Relaxed point defects in Ti4Ge3Si (P21/m)

Each is one defect in a periodic cell, named by the atoms that it adds and removes. Nearby atoms may have rearranged, and its site needn't be the most stable one. Unless it was free, the lattice is the bulk crystal's, which may come from another functional.

One interstitial Ne atom (Ge24NeSi8Ti32), relaxed in r2SCAN with the lattice free:
65
Lattice="-5.0844 0 -13.3946 10.1866 7.438 13.3958 10.1866 -7.438 13.3958" pbc="T T T"
Ge -3.29 -0.926 -10.395
Ti -1.774 -0.926 -8.119
Ge -0.76 0.999 -6.432
Ti -0.349 -0.926 -4.367
Si 1.815 -4.601 -3.619
Si 1.958 -0.926 -3.61
Si 1.815 2.749 -3.619
Ti 0.703 0.891 -2.218
Ti 3.268 -4.669 -1.2
Ti 3.278 -0.926 -1.191
Ti 3.268 2.817 -1.2
Ge 0.848 -0.926 -0.341
Ge 4.321 -2.802 0.337
Ge 4.321 0.95 0.337
Ge 4.317 4.663 0.334
Ti 1.902 0.931 1.178
Ti 4.441 -4.657 2.182
Ti 4.435 -0.926 2.176
Ti 4.441 2.804 2.182
Ge 6.896 -4.634 2.999
Ge 6.895 -0.926 2.996
Ge 6.896 2.782 2.999
Si 3.328 -2.806 3.594
Si 3.328 0.954 3.594
Ti 5.748 -2.776 4.465
Ti 5.748 0.924 4.465
Ti 5.748 4.642 4.461
Ti 8.372 -4.622 5.392
Ti 8.358 -0.926 5.42
Ti 8.372 2.77 5.392
Ge 5.956 -4.618 6.307
Ge 5.941 -0.926 6.342
Ge 5.956 2.766 6.307
Ge 9.368 -2.792 7.003
Ge 9.368 0.94 7.003
Ge 9.427 4.587 6.963
Ne 7.987 6.512 7.776
Ti 6.971 -2.762 7.948
Ti 6.971 0.91 7.948
Ti 6.862 4.469 7.965
Ti 9.594 -4.651 8.876
Ti 9.583 -0.926 8.853
Ti 9.594 2.798 8.876
Si 11.863 -0.926 9.932
Ge 8.421 -6.527 10.323
Ge 8.421 4.675 10.323
Ge 8.475 -2.804 10.37
Ge 8.475 0.951 10.37
Ti 10.881 -2.844 11.237
Ti 10.881 0.991 11.237
Ti 10.889 4.695 11.178
Ti 13.44 -0.926 12.211
Ge 11.029 -4.678 13.05
Ge 11.029 2.826 13.05
Ge 11.012 -0.926 13.05
Ge 14.504 0.923 13.73
Ti 12.08 -2.787 14.562
Ti 12.08 0.935 14.562
Ti 12.089 4.655 14.573
Ti 14.631 -0.926 15.582
Si 13.514 -2.775 17.013
Si 13.514 0.923 17.013
Ti 15.935 0.943 17.857
Ge 16.064 -0.926 19.687
Ti 17.049 1.117 21.361
